Relaxed structures from a DFT study of these cases:
- atomic O on the Al/Sc-terminated Al3Sc(111) surface; 1.1 O atoms/nm²
- subsurface interstitial O under the Al/Sc-terminated Al3Sc(111) surface; 1.1 O atoms/nm²
- inward diffusion of O at the Al/Sc-terminated Al3Sc(111) surface; 1.1 O atoms/nm²
- outward diffusion of O at the Al/Sc-terminated Al3Sc(111) surface; 1.1 O atoms/nm²
- the transition state for diffusion of O into the Al/Sc-terminated Al3Sc(111) surface; 1.1 O atoms/nm²

They can include metastable forms, forms that only their symmetry keeps from distorting, and reference structures, such as a clean host or a free molecule. Many lattices were held, and may come from another functional. Learned potentials proposed many of the starting structures, and made any amorphous part.

A slab (54 Al, 1 O and 18 Sc atoms), relaxed in rev-vdW-DF2 with the first 24 atoms held:
73
Lattice="10.0212 0 0 -5.0106 8.6786 0 0 0 25.3" pbc="T T F"
Sc 3.34 0 5.5
Al 8.351 0 5.5
Al 0.835 1.446 5.5
Al 5.846 1.446 5.5
Sc -1.67 2.893 5.5
Al 3.34 2.893 5.5
Al 0.835 4.339 5.5
Al 5.846 4.339 5.5
Al -1.67 5.786 5.5
Sc 3.34 5.786 5.5
Al -4.176 7.232 5.5
Al 0.835 7.232 5.5
Al 1.67 0 7.862
Sc 6.681 0 7.862
Al -0.835 1.446 7.862
Al 4.176 1.446 7.862
Sc 1.67 2.893 7.862
Al 6.681 2.893 7.862
Al -0.835 4.339 7.862
Al 4.175 4.339 7.862
Sc -3.34 5.786 7.862
Al 1.67 5.786 7.862
Al -0.835 7.232 7.862
Al 4.175 7.232 7.862
Sc 0.003 0.002 10.236
Al 5.02 0.002 10.242
Al 7.517 1.449 10.235
Al 2.503 1.455 10.242
Al 0.006 2.895 10.241
Sc 5.012 2.894 10.24
Al -2.508 4.344 10.245
Al 2.507 4.342 10.235
Sc 0.001 5.79 10.236
Al 5.017 5.785 10.245
Al -2.504 7.234 10.232
Al 2.505 7.238 10.241
Sc 3.341 0.001 12.618
Al 8.349 0 12.601
Al 0.829 1.441 12.609
Al 5.843 1.446 12.613
Al 3.341 2.89 12.611
Sc 8.345 2.894 12.626
Al 0.837 4.337 12.6
Al 5.837 4.324 12.624
Al -1.673 5.787 12.594
Sc 3.345 5.78 12.626
Al -4.172 7.229 12.593
Al 0.835 7.224 12.61
Sc 1.642 2.892 14.946
Sc -3.324 5.812 14.941
Sc 1.685 8.653 14.946
Al 1.706 0.016 15.005
Al 4.169 1.433 15.039
Al 9.16 1.463 15.009
Al -0.85 4.336 14.978
Al 1.698 5.771 15.008
Al 4.182 7.217 14.978
Al -0.838 7.27 15.006
Al 6.705 2.9 15.064
Al 4.17 4.364 15.063
Sc -0.017 5.78 17.266
Sc 5.016 8.661 17.266
Sc 5.025 2.916 17.411
Al 2.493 1.432 17.518
Al 7.539 1.379 17.473
Al -0.061 2.875 17.514
Al 2.437 4.324 17.473
Al 2.522 7.169 17.514
Al -2.463 7.303 17.451
Al -0.003 8.66 17.518
Al -2.435 4.355 17.563
Al 4.991 5.854 17.564
O 5.928 4.479 18.354

A slab (54 Al, 1 O and 18 Sc atoms), relaxed in rev-vdW-DF2 with the first 24 atoms held:
73
Lattice="10.0212 0 0 -5.0106 8.6786 0 0 0 25.3" pbc="T T F"
Sc 3.34 0 5.5
Al 8.351 0 5.5
Al 0.835 1.446 5.5
Al 5.846 1.446 5.5
Sc -1.67 2.893 5.5
Al 3.34 2.893 5.5
Al 0.835 4.339 5.5
Al 5.846 4.339 5.5
Al -1.67 5.786 5.5
Sc 3.34 5.786 5.5
Al -4.176 7.232 5.5
Al 0.835 7.232 5.5
Al 1.67 0 7.862
Sc 6.681 0 7.862
Al -0.835 1.446 7.862
Al 4.176 1.446 7.862
Sc 1.67 2.893 7.862
Al 6.681 2.893 7.862
Al -0.835 4.339 7.862
Al 4.175 4.339 7.862
Sc -3.34 5.786 7.862
Al 1.67 5.786 7.862
Al -0.835 7.232 7.862
Al 4.175 7.232 7.862
Sc -0.001 0.002 10.244
Al 2.511 1.448 10.24
Al 7.514 1.444 10.237
Al 0.011 2.894 10.225
Sc 5.013 2.893 10.244
Al -2.509 4.349 10.225
Al 2.505 4.337 10.243
Sc 0 5.786 10.245
Al 5.009 5.791 10.239
Al -2.507 7.231 10.243
Al 2.503 7.233 10.239
Al 0.002 8.677 10.239
Sc 3.347 0.001 12.629
Al 8.359 0.02 12.635
Al 0.856 1.453 12.594
Al 5.858 1.464 12.635
Sc -1.649 2.929 12.564
Al 3.353 2.89 12.626
Al 0.846 4.34 12.61
Al 5.84 4.36 12.595
Al -1.675 5.795 12.61
Sc 3.338 5.793 12.629
Al 0.833 7.23 12.603
Al 5.837 7.241 12.626
Al -0.769 1.417 14.958
Sc 1.656 2.879 14.966
Al 6.621 2.936 14.96
Al -0.851 4.312 15.014
Al 1.697 5.751 15.024
Sc 6.674 5.767 14.966
Al -0.88 7.238 15.024
Sc 1.651 8.646 14.988
Al 4.161 1.44 15.06
Al 4.133 4.369 15.055
Al 4.177 7.216 15.06
Al -3.296 8.658 15.055
O 7.621 1.628 15.868
Sc -0.002 5.784 17.292
Sc 4.961 2.912 17.368
Sc -4.971 8.646 17.368
Al 4.965 0.008 17.509
Al 2.518 1.406 17.508
Al 4.967 5.778 17.507
Al 2.533 7.197 17.509
Al 0.041 2.905 17.565
Al -2.518 4.381 17.563
Al 2.489 4.372 17.56
Al -2.471 7.237 17.558
Al 7.514 1.444 17.767

A slab (54 Al, 1 O and 18 Sc atoms), relaxed in rev-vdW-DF2 with the first 24 atoms held:
73
Lattice="10.0212 0 0 -5.0106 8.6786 0 0 0 25.3" pbc="T T F"
Sc 3.34 0 5.5
Al 8.351 0 5.5
Al 0.835 1.446 5.5
Al 5.846 1.446 5.5
Sc -1.67 2.893 5.5
Al 3.34 2.893 5.5
Al 0.835 4.339 5.5
Al 5.846 4.339 5.5
Al -1.67 5.786 5.5
Sc 3.34 5.786 5.5
Al -4.176 7.232 5.5
Al 0.835 7.232 5.5
Al 1.67 0 7.862
Sc 6.681 0 7.862
Al -0.835 1.446 7.862
Al 4.176 1.446 7.862
Sc 1.67 2.893 7.862
Al 6.681 2.893 7.862
Al -0.835 4.339 7.862
Al 4.175 4.339 7.862
Sc -3.34 5.786 7.862
Al 1.67 5.786 7.862
Al -0.835 7.232 7.862
Al 4.175 7.232 7.862
Sc -0.001 0.002 10.233
Al 5.02 0 10.239
Al 2.508 1.448 10.231
Al 7.513 1.444 10.244
Al 0.006 2.893 10.237
Sc 5.01 2.893 10.244
Al -2.504 4.344 10.228
Al 2.501 4.342 10.243
Sc 0.001 5.791 10.246
Al 5.011 5.793 10.235
Al -2.509 7.227 10.236
Al 2.503 7.238 10.246
Al 8.338 0.005 12.625
Al 0.842 1.439 12.6
Al 5.843 1.454 12.644
Sc -1.656 2.904 12.603
Al 3.329 2.888 12.604
Al 0.834 4.348 12.618
Al 5.842 4.385 12.567
Al -1.659 5.788 12.62
Sc 3.343 5.785 12.63
Al -4.185 7.254 12.61
Al 0.845 7.253 12.631
Sc -1.668 8.661 12.598
Sc 1.662 2.896 14.948
Al 6.695 3.005 14.867
Al -0.73 1.404 14.951
Al 4.067 1.403 14.981
Al -0.86 4.294 15.042
Al 4.191 4.325 15.019
Sc -3.331 5.807 14.96
Al 1.711 5.785 15.023
Al 4.147 7.202 15.046
Al -0.838 7.251 15.039
Al -3.299 8.67 15.002
Sc 6.661 0.067 15.083
O 6.866 1.861 16.283
Sc 5.106 2.785 17.254
Sc 0.037 5.747 17.303
Sc -4.97 8.628 17.302
Al 2.52 1.412 17.472
Al 0.011 2.836 17.507
Al 2.556 4.315 17.499
Al 4.999 5.728 17.491
Al -2.446 7.228 17.544
Al 2.559 7.163 17.519
Al -2.48 4.462 17.671
Al -0.084 8.589 17.748
Al 7.602 1.366 17.919

A slab (54 Al, 1 O and 18 Sc atoms), relaxed in rev-vdW-DF2 with the first 24 atoms held:
73
Lattice="10.0212 0 0 -5.0106 8.6786 0 0 0 25.3" pbc="T T F"
Sc 3.34 0 5.5
Al 8.351 0 5.5
Al 0.835 1.446 5.5
Al 5.846 1.446 5.5
Sc -1.67 2.893 5.5
Al 3.34 2.893 5.5
Al 0.835 4.339 5.5
Al 5.846 4.339 5.5
Al -1.67 5.786 5.5
Sc 3.34 5.786 5.5
Al -4.176 7.232 5.5
Al 0.835 7.232 5.5
Al 1.67 0 7.862
Sc 6.681 0 7.862
Al -0.835 1.446 7.862
Al 4.176 1.446 7.862
Sc 1.67 2.893 7.862
Al 6.681 2.893 7.862
Al -0.835 4.339 7.862
Al 4.175 4.339 7.862
Sc -3.34 5.786 7.862
Al 1.67 5.786 7.862
Al -0.835 7.232 7.862
Al 4.175 7.232 7.862
Al 5.01 0 10.238
Al 7.517 1.447 10.242
Al 2.503 1.452 10.242
Al 0.006 2.893 10.242
Sc 5.013 2.896 10.227
Al -2.505 4.339 10.238
Al 2.509 4.346 10.233
Sc 0.001 5.79 10.227
Al 5.019 5.786 10.244
Al -2.505 7.234 10.242
Al 2.502 7.24 10.244
Sc 0 0 10.254
Sc 3.321 0.001 12.64
Al 8.34 0 12.619
Al 5.838 1.447 12.592
Al 0.841 1.456 12.627
Sc -1.66 2.877 12.64
Al 3.347 2.9 12.588
Al 0.837 4.349 12.588
Al 5.851 4.327 12.599
Al -1.666 5.779 12.591
Sc 3.351 5.805 12.641
Al -4.17 7.223 12.619
Al 0.822 7.231 12.599
Sc 1.715 2.971 14.925
Sc 6.717 5.717 14.938
Sc 1.592 8.676 14.939
Al 4.168 1.459 15.015
Al 6.682 2.874 15.015
Al -0.821 4.339 15.015
Al 4.195 4.346 15.013
Al 1.666 5.806 15.013
Al -0.852 7.224 15.014
Al 1.831 0.012 15.117
Al -0.905 1.591 15.117
Al 4.09 7.085 15.132
O 5.007 8.672 15.496
Sc 5.015 2.899 17.31
Sc 0.003 5.792 17.31
Al 4.967 0.009 17.471
Al 2.533 1.463 17.501
Al 7.494 1.475 17.53
Al 0 2.926 17.5
Al -2.476 4.306 17.471
Al 2.525 4.374 17.486
Al 5.013 5.756 17.501
Al -2.47 7.228 17.529
Al 2.478 7.219 17.502
Sc 5.009 8.676 17.564

A slab (54 Al, 1 O and 18 Sc atoms), relaxed in rev-vdW-DF2 with the first 24 atoms held:
73
Lattice="10.0212 0 0 -5.0106 8.6786 0 0 0 25.3" pbc="T T F"
Sc 3.34 0 5.5
Al 8.351 0 5.5
Al 0.835 1.446 5.5
Al 5.846 1.446 5.5
Sc -1.67 2.893 5.5
Al 3.34 2.893 5.5
Al 0.835 4.339 5.5
Al 5.846 4.339 5.5
Al -1.67 5.786 5.5
Sc 3.34 5.786 5.5
Al -4.176 7.232 5.5
Al 0.835 7.232 5.5
Al 1.67 0 7.862
Sc 6.681 0 7.862
Al -0.835 1.446 7.862
Al 4.176 1.446 7.862
Sc 1.67 2.893 7.862
Al 6.681 2.893 7.862
Al -0.835 4.339 7.862
Al 4.175 4.339 7.862
Sc -3.34 5.786 7.862
Al 1.67 5.786 7.862
Al -0.835 7.232 7.862
Al 4.175 7.232 7.862
Sc 0.002 0.005 10.244
Al 2.502 1.435 10.227
Al 7.516 1.453 10.242
Al 7.515 4.338 10.243
Al 2.505 4.363 10.223
Sc 0.002 5.788 10.242
Al 5.023 5.791 10.235
Al -2.507 7.221 10.233
Al 2.501 7.251 10.235
Al 0.012 8.677 10.234
Al 0.01 2.896 10.255
Sc 5.009 2.895 10.262
Al 3.288 2.892 12.529
Al 8.35 0.015 12.615
Al 0.851 1.441 12.633
Al 5.848 1.433 12.615
Sc 8.348 2.892 12.646
Al 0.855 4.345 12.622
Al 5.854 4.352 12.619
Al -1.672 5.774 12.613
Sc 3.349 5.851 12.592
Al -4.168 7.236 12.614
Al 0.837 7.228 12.614
Sc -1.666 8.62 12.596
O 3.6 2.89 14.366
Sc 6.674 0 14.958
Al 9.144 1.458 15.038
Sc 1.604 2.89 15.032
Sc -3.342 5.788 14.954
Al 1.719 5.792 15.022
Al -0.837 7.222 15.018
Al 4.174 7.245 15.019
Al -3.293 8.664 15.015
Al 6.706 2.895 15.096
Al -0.88 4.328 15.052
Al 4.184 1.317 15.184
Al 4.183 4.467 15.175
Sc 0.037 0.001 17.314
Sc 0.039 5.787 17.312
Al -0.019 2.894 17.541
Sc 5.086 2.892 17.513
Al -2.455 4.359 17.55
Al 2.567 7.208 17.513
Al -2.452 7.253 17.549
Al 2.546 1.44 17.557
Al 7.575 1.422 17.576
Al 2.556 4.356 17.571
Al 5.06 5.803 17.597
Al 0.041 8.663 17.601

A slab (54 Al, 1 O and 18 Sc atoms), relaxed in rev-vdW-DF2 with the first 24 atoms held:
73
Lattice="10.0212 0 0 -5.0106 8.6786 0 0 0 25.3" pbc="T T F"
Sc 3.34 0 5.5
Al 8.351 0 5.5
Al 0.835 1.446 5.5
Al 5.846 1.446 5.5
Sc -1.67 2.893 5.5
Al 3.34 2.893 5.5
Al 0.835 4.339 5.5
Al 5.846 4.339 5.5
Al -1.67 5.786 5.5
Sc 3.34 5.786 5.5
Al -4.176 7.232 5.5
Al 0.835 7.232 5.5
Al 1.67 0 7.862
Sc 6.681 0 7.862
Al -0.835 1.446 7.862
Al 4.176 1.446 7.862
Sc 1.67 2.893 7.862
Al 6.681 2.893 7.862
Al -0.835 4.339 7.862
Al 4.175 4.339 7.862
Sc -3.34 5.786 7.862
Al 1.67 5.786 7.862
Al -0.835 7.232 7.862
Al 4.175 7.232 7.862
Sc 0.018 0.031 10.188
Al 2.513 1.449 10.243
Al 7.514 1.465 10.226
Al -0.002 2.901 10.243
Al 2.497 4.324 10.23
Al -2.487 7.24 10.226
Al 5.023 0.001 10.26
Sc 5.007 2.9 10.254
Al -2.51 4.351 10.26
Sc 0.008 5.786 10.254
Al 5.021 5.798 10.261
Al 2.51 7.248 10.261
Al 8.26 0.045 12.562
Al 0.826 1.431 12.623
Al 3.325 2.85 12.634
Sc 8.337 2.872 12.648
Al 0.806 4.305 12.634
Sc 3.3 5.716 12.628
Al -4.091 7.176 12.563
Sc -1.682 8.656 12.648
Al 5.815 1.45 12.654
Al 5.849 4.336 12.66
Al -1.651 5.761 12.654
Al 0.831 7.233 12.66
O 4.295 7.44 13.396
Sc 1.656 2.869 14.978
Al 4.165 4.33 15.049
Al 1.667 5.772 15.049
Sc 6.601 0.003 15.06
Al 4.119 1.397 15.067
Al 9.152 1.457 15.074
Al 6.691 2.869 15.063
Al -0.851 4.266 15.066
Sc -3.298 5.718 15.06
Al -0.861 7.229 15.063
Al -3.315 8.655 15.074
Al 4.097 7.097 15.212
Sc 4.998 2.857 17.342
Sc -0.025 5.758 17.342
Sc 4.991 8.646 17.338
Al 2.49 1.412 17.536
Al -0.024 2.863 17.536
Al 7.51 1.45 17.623
Al 2.504 4.337 17.551
Al 7.523 4.274 17.567
Al 4.975 5.741 17.596
Al -2.5 7.23 17.623
Al 2.484 7.179 17.597
Al -0.061 8.652 17.567

A slab (54 Al, 1 O and 18 Sc atoms), relaxed in rev-vdW-DF2 with the first 24 atoms held:
73
Lattice="10.0212 0 0 -5.0106 8.6786 0 0 0 25.3" pbc="T T F"
Sc 3.34 0 5.5
Al 8.351 0 5.5
Al 0.835 1.446 5.5
Al 5.846 1.446 5.5
Sc -1.67 2.893 5.5
Al 3.34 2.893 5.5
Al 0.835 4.339 5.5
Al 5.846 4.339 5.5
Al -1.67 5.786 5.5
Sc 3.34 5.786 5.5
Al -4.176 7.232 5.5
Al 0.835 7.232 5.5
Al 1.67 0 7.862
Sc 6.681 0 7.862
Al -0.835 1.446 7.862
Al 4.176 1.446 7.862
Sc 1.67 2.893 7.862
Al 6.681 2.893 7.862
Al -0.835 4.339 7.862
Al 4.175 4.339 7.862
Sc -3.34 5.786 7.862
Al 1.67 5.786 7.862
Al -0.835 7.232 7.862
Al 4.175 7.232 7.862
Sc 0.019 0.01 10.227
Al 5.006 0.004 10.237
Al 2.518 1.449 10.236
Sc 5.011 2.916 10.223
Al 2.501 4.329 10.248
Al 2.504 7.194 10.19
Al 7.507 1.437 10.267
Al -0.002 2.901 10.255
Al -2.496 4.336 10.256
Sc 0.002 5.791 10.252
Al 5.02 5.794 10.251
Al -2.503 7.226 10.256
Al 3.328 8.555 12.438
Al 0.946 1.495 12.579
Al 5.756 1.495 12.581
Al 3.367 2.904 12.614
Al 0.828 4.363 12.638
Al 5.867 4.368 12.622
Al -1.656 5.79 12.634
Sc 3.347 5.768 12.639
Al -4.196 7.273 12.648
Al 0.856 7.261 12.615
Sc -1.672 8.675 12.647
Sc 8.353 2.86 12.693
O 8.387 0.955 13.873
Sc 6.715 0.052 14.935
Sc 1.717 2.948 14.958
Sc -3.308 5.824 14.97
Al 1.705 5.82 15.03
Al -0.827 7.287 15.036
Al 1.67 0.046 15.055
Al 4.162 1.432 15.078
Al 6.634 2.995 15.082
Al -0.837 4.319 15.08
Al 4.201 4.367 15.056
Al 4.205 7.113 15.177
Al -0.705 1.59 15.281
Sc 0.038 5.829 17.326
Sc 0.046 0.018 17.437
Sc 5.033 2.923 17.372
Al 5.034 0.037 17.518
Al 2.544 1.475 17.546
Al 7.561 1.504 17.547
Al -2.456 4.385 17.547
Al 2.546 7.27 17.547
Al 2.549 4.408 17.55
Al 5.03 5.811 17.583
Al -2.446 7.277 17.566
Al 0.068 2.963 17.654

A slab (54 Al, 1 O and 18 Sc atoms), relaxed in rev-vdW-DF2 with the first 24 atoms held:
73
Lattice="10.0212 0 0 -5.0106 8.6786 0 0 0 25.3" pbc="T T F"
Sc 3.34 0 5.5
Al 8.351 0 5.5
Al 0.835 1.446 5.5
Al 5.846 1.446 5.5
Sc -1.67 2.893 5.5
Al 3.34 2.893 5.5
Al 0.835 4.339 5.5
Al 5.846 4.339 5.5
Al -1.67 5.786 5.5
Sc 3.34 5.786 5.5
Al -4.176 7.232 5.5
Al 0.835 7.232 5.5
Al 1.67 0 7.862
Sc 6.681 0 7.862
Al -0.835 1.446 7.862
Al 4.176 1.446 7.862
Sc 1.67 2.893 7.862
Al 6.681 2.893 7.862
Al -0.835 4.339 7.862
Al 4.175 4.339 7.862
Sc -3.34 5.786 7.862
Al 1.67 5.786 7.862
Al -0.835 7.232 7.862
Al 4.175 7.232 7.862
Al 4.979 5.786 10.142
Sc -0.014 0.023 10.232
Al -0.011 2.906 10.24
Sc 4.994 2.877 10.239
Sc 0.014 5.786 10.232
Al -0.003 8.67 10.242
Al 2.497 1.451 10.258
Al 7.511 1.452 10.253
Al 2.503 4.342 10.266
Al 7.497 4.361 10.273
Al -2.513 7.219 10.268
Al 2.501 7.24 10.268
Al 5.856 1.378 12.621
Al 0.837 1.509 12.627
Al 5.888 4.119 12.579
Al 0.849 4.347 12.622
Al -1.555 5.787 12.635
Al 0.853 7.219 12.632
Al -4.123 7.456 12.565
Sc 3.363 0.019 12.655
Al 8.373 0 12.666
Sc -1.652 2.883 12.657
Al 3.363 2.894 12.669
Sc 3.368 5.784 12.68
O 5.517 5.793 13.122
Al 1.636 0.004 15.031
Sc 6.633 0.003 14.992
Sc 1.618 2.885 14.995
Al 6.649 2.892 15.038
Al 1.637 5.786 15.038
Sc 6.609 5.785 14.982
Al 4.115 1.412 15.093
Al 9.126 1.481 15.085
Al -0.894 4.309 15.085
Al -0.888 7.259 15.073
Al 4.043 4.339 15.201
Al 4.042 7.222 15.207
Sc 10.004 0.017 17.373
Sc 4.995 2.879 17.38
Sc -0.025 5.789 17.354
Al 4.979 0.003 17.543
Al -0.037 2.9 17.539
Al 2.497 1.434 17.573
Al 7.503 1.468 17.615
Al 2.488 4.346 17.619
Al 7.503 4.319 17.552
Al 4.972 5.789 17.577
Al 2.492 7.225 17.59
Al -2.523 7.258 17.572

A slab (54 Al, 1 O and 18 Sc atoms), relaxed in rev-vdW-DF2 with the first 24 atoms held:
73
Lattice="10.0212 0 0 -5.0106 8.6786 0 0 0 25.3" pbc="T T F"
Sc 3.34 0 5.5
Al 8.351 0 5.5
Al 0.835 1.446 5.5
Al 5.846 1.446 5.5
Sc -1.67 2.893 5.5
Al 3.34 2.893 5.5
Al 0.835 4.339 5.5
Al 5.846 4.339 5.5
Al -1.67 5.786 5.5
Sc 3.34 5.786 5.5
Al -4.176 7.232 5.5
Al 0.835 7.232 5.5
Al 1.67 0 7.862
Sc 6.681 0 7.862
Al -0.835 1.446 7.862
Al 4.176 1.446 7.862
Sc 1.67 2.893 7.862
Al 6.681 2.893 7.862
Al -0.835 4.339 7.862
Al 4.175 4.339 7.862
Sc -3.34 5.786 7.862
Al 1.67 5.786 7.862
Al -0.835 7.232 7.862
Al 4.175 7.232 7.862
Sc 0 0.005 10.246
Al 5.011 0.006 10.235
Al 7.512 1.442 10.235
Al 2.503 1.452 10.246
Al 0.01 2.893 10.239
Sc 5.009 2.895 10.232
Al -2.503 4.341 10.231
Al 2.502 4.337 10.243
Sc -0.002 5.786 10.244
Al 5.016 5.785 10.237
Al -2.51 7.236 10.243
Al 2.505 7.237 10.228
Sc 3.343 0 12.632
Al 8.361 0.003 12.621
Al 0.843 1.467 12.632
Al 5.838 1.469 12.607
Al 3.326 2.897 12.623
Sc 8.352 2.876 12.598
Al 0.831 4.35 12.643
Al 5.851 4.333 12.597
Al -1.683 5.782 12.601
Sc 3.353 5.798 12.602
Al -4.178 7.242 12.617
Al 0.83 7.276 12.568
Al 4.281 4.296 14.948
Sc 6.673 5.789 14.945
Al 1.685 5.897 14.87
Al 1.707 0.001 15.023
Sc 6.69 0.021 14.957
Al 4.146 1.416 15.043
Al -0.84 1.468 15.04
Al 6.718 2.884 15
Al -0.95 4.299 14.977
Al -0.82 7.22 15.022
Al 4.15 7.186 15.04
Sc 1.649 2.958 15.078
O 1.831 4.753 16.291
Sc 5.052 2.84 17.3
Sc 0.088 5.674 17.259
Sc -4.977 8.638 17.301
Al 2.557 1.376 17.513
Al 7.568 1.441 17.542
Al 7.527 4.304 17.47
Al 5.021 5.723 17.504
Al -2.464 7.208 17.505
Al -0.012 8.621 17.496
Al 2.525 7.358 17.655
Al -0.087 2.799 17.772
Al 2.597 4.245 17.909

A slab (54 Al, 1 O and 18 Sc atoms), relaxed in rev-vdW-DF2 with the first 24 atoms held:
73
Lattice="10.0212 0 0 -5.0106 8.6786 0 0 0 25.3" pbc="T T F"
Sc 3.34 0 5.5
Al 8.351 0 5.5
Al 0.835 1.446 5.5
Al 5.846 1.446 5.5
Sc -1.67 2.893 5.5
Al 3.34 2.893 5.5
Al 0.835 4.339 5.5
Al 5.846 4.339 5.5
Al -1.67 5.786 5.5
Sc 3.34 5.786 5.5
Al -4.176 7.232 5.5
Al 0.835 7.232 5.5
Al 1.67 0 7.862
Sc 6.681 0 7.862
Al -0.835 1.446 7.862
Al 4.176 1.446 7.862
Sc 1.67 2.893 7.862
Al 6.681 2.893 7.862
Al -0.835 4.339 7.862
Al 4.175 4.339 7.862
Sc -3.34 5.786 7.862
Al 1.67 5.786 7.862
Al -0.835 7.232 7.862
Al 4.175 7.232 7.862
Sc 0.001 0.004 10.242
Al 5.014 0.001 10.238
Al 7.516 1.443 10.236
Al 2.502 1.455 10.24
Al 0.004 2.893 10.237
Sc 5.014 2.893 10.24
Al -2.508 4.342 10.239
Al 2.507 4.342 10.233
Sc 0 5.786 10.234
Al 5.022 5.788 10.241
Al -2.505 7.235 10.236
Al 2.503 7.236 10.239
Sc 3.338 0.012 12.613
Al 0.834 1.45 12.62
Al 5.847 1.435 12.613
Al 3.341 2.902 12.611
Sc 8.349 2.882 12.608
Al 0.835 4.339 12.596
Al 5.853 4.33 12.615
Al -1.667 5.786 12.603
Sc 3.355 5.788 12.605
Al -4.163 7.232 12.606
Al 0.829 7.226 12.602
Al 3.337 8.672 12.611
Al 1.666 5.784 14.911
Al 1.711 0.008 15.015
Al 9.162 1.448 15.013
Al 4.157 1.452 15.016
Sc 1.659 2.922 14.978
Al 6.72 2.884 15.015
Al -0.861 4.316 15
Al 4.172 4.377 15.018
Sc -3.324 5.788 14.958
Al 4.177 7.196 15.018
Al -0.857 7.261 14.998
Sc 1.66 8.651 14.971
Sc 5.048 2.913 17.292
Sc 0.069 5.784 17.316
Sc -4.973 8.659 17.291
Al 4.941 0.057 17.395
Al -0.073 2.835 17.405
Al 2.519 1.45 17.542
Al -2.471 4.318 17.53
Al 5.114 5.791 17.527
Al 2.654 7.294 17.549
Al 7.538 1.436 17.576
Al 2.652 4.282 17.562
Al -2.471 7.255 17.573
O 1.87 5.793 18.261

A slab (54 Al, 1 O and 18 Sc atoms), relaxed in rev-vdW-DF2 with the first 24 atoms held:
73
Lattice="10.0212 0 0 -5.0106 8.6786 0 0 0 25.3" pbc="T T F"
Sc 3.34 0 5.5
Al 8.351 0 5.5
Al 0.835 1.446 5.5
Al 5.846 1.446 5.5
Sc -1.67 2.893 5.5
Al 3.34 2.893 5.5
Al 0.835 4.339 5.5
Al 5.846 4.339 5.5
Al -1.67 5.786 5.5
Sc 3.34 5.786 5.5
Al -4.176 7.232 5.5
Al 0.835 7.232 5.5
Al 1.67 0 7.862
Sc 6.681 0 7.862
Al -0.835 1.446 7.862
Al 4.176 1.446 7.862
Sc 1.67 2.893 7.862
Al 6.681 2.893 7.862
Al -0.835 4.339 7.862
Al 4.175 4.339 7.862
Sc -3.34 5.786 7.862
Al 1.67 5.786 7.862
Al -0.835 7.232 7.862
Al 4.175 7.232 7.862
Sc 0.005 0.007 10.239
Al 5.025 0 10.248
Al 7.517 1.446 10.237
Al 2.507 1.453 10.241
Sc 5.014 2.892 10.242
Al -2.505 4.34 10.23
Al 2.513 4.34 10.24
Sc 0.012 5.787 10.227
Al 5.031 5.789 10.244
Al -2.501 7.239 10.231
Al 2.509 7.238 10.24
Al 0.013 2.897 10.251
Al -1.696 5.788 12.518
Sc 3.335 0.012 12.625
Al 5.848 1.436 12.621
Al 0.829 1.458 12.626
Al 3.334 2.905 12.611
Sc 8.342 2.891 12.629
Al 5.841 4.324 12.621
Al 0.827 4.368 12.634
Sc 3.366 5.785 12.618
Al 0.833 7.207 12.64
Al -4.177 7.251 12.613
Al 3.332 8.671 12.607
Sc 6.699 0.007 14.971
Al 9.191 1.415 15.023
Al 4.176 1.494 15.018
Sc 1.687 2.901 14.978
Al -0.8 4.166 15.009
Al 4.183 4.363 15.019
Sc -3.324 5.793 14.965
Al 1.791 5.789 15.041
Al 4.186 7.216 15.028
Al -0.808 7.42 15.007
Al 1.723 0.015 15.06
Al 6.731 2.889 15.057
O -1.334 5.791 15.703
Sc 0.011 0.006 17.31
Sc 5.018 2.904 17.316
Sc -0.024 5.788 17.342
Al 4.957 0.02 17.45
Al 2.494 1.47 17.533
Al -0.047 2.89 17.461
Al 2.532 4.365 17.544
Al 5.027 5.797 17.517
Al 2.549 7.213 17.511
Al 7.5 1.433 17.551
Al 7.487 4.226 17.861
Al -2.536 7.362 17.883
